Relaxed structures: Ir(001) on LaOBr(001) (matlockite structure)

The metal film is strained to fit the substrate, and the learned potential PET-MAD placed it. DFT then relaxed the substrate's upper half and the film's two nearest planes, with the rest of the film rigid.

The substrate's slab alone (16 Br, 16 La and 16 O atoms), relaxed in r2SCAN+rVV10:
48
Lattice="8.2869 0 0 0 8.2869 0 0 0 32.0901" pbc="T T F"
Br 2.07 4.141 5.5
Br 6.213 4.141 5.5
Br 2.07 8.285 5.5
Br 6.213 8.285 5.5
La 4.141 2.07 7.087
La 8.285 2.07 7.087
La 4.141 6.213 7.087
La 8.285 6.213 7.087
O 2.07 2.07 8.278
O 6.213 2.07 8.278
O 4.141 4.142 8.278
O 8.285 4.142 8.278
O 2.07 6.213 8.278
O 6.213 6.213 8.278
O 4.141 8.285 8.278
O 8.285 8.285 8.278
La 2.07 4.142 9.472
La 6.213 4.142 9.472
La 2.07 8.285 9.472
La 6.213 8.285 9.472
Br 0 2.072 10.97
Br 4.143 2.072 10.97
Br 0 6.215 10.97
Br 4.143 6.215 10.97
Br 2.072 0 13.006
Br 6.215 0 13.006
Br 2.072 4.143 13.006
Br 6.215 4.143 13.006
La 4.141 2.07 14.503
La 8.285 2.07 14.503
La 4.141 6.213 14.503
La 8.285 6.213 14.503
O 2.069 2.07 15.696
O 6.213 2.07 15.696
O 4.141 4.141 15.696
O 8.284 4.141 15.696
O 2.069 6.213 15.696
O 6.213 6.213 15.696
O 4.141 8.285 15.696
O 8.284 8.285 15.696
La 2.069 4.141 16.887
La 6.213 4.141 16.887
La 2.069 8.285 16.887
La 6.213 8.285 16.887
Br 4.141 2.07 18.474
Br 8.285 2.07 18.474
Br 4.141 6.213 18.474
Br 8.285 6.213 18.474

The strained film alone (36 Ir atoms), relaxed in r2SCAN+rVV10:
36
Lattice="8.2869 0 0 0 8.2869 0 0 0 32.0901" pbc="T T F"
Ir 1.902 0.074 20.78
Ir 4.664 0.074 20.78
Ir 7.426 0.074 20.78
Ir 1.902 2.836 20.78
Ir 4.664 2.836 20.78
Ir 7.426 2.836 20.78
Ir 1.902 5.598 20.78
Ir 4.664 5.598 20.78
Ir 7.426 5.598 20.78
Ir 0.522 1.454 22.558
Ir 3.284 1.454 22.558
Ir 6.046 1.454 22.558
Ir 0.522 4.216 22.558
Ir 3.284 4.216 22.558
Ir 6.046 4.216 22.558
Ir 0.522 6.979 22.558
Ir 3.284 6.979 22.558
Ir 6.046 6.979 22.558
Ir 1.903 0.075 24.462
Ir 4.665 0.075 24.462
Ir 7.428 0.075 24.462
Ir 1.903 2.837 24.462
Ir 4.665 2.837 24.462
Ir 7.428 2.837 24.462
Ir 1.903 5.599 24.462
Ir 4.665 5.599 24.462
Ir 7.428 5.599 24.462
Ir 0.522 1.456 26.379
Ir 3.284 1.456 26.379
Ir 6.047 1.456 26.379
Ir 0.522 4.218 26.379
Ir 3.284 4.218 26.379
Ir 6.047 4.218 26.379
Ir 0.522 6.98 26.379
Ir 3.284 6.98 26.379
Ir 6.047 6.98 26.379
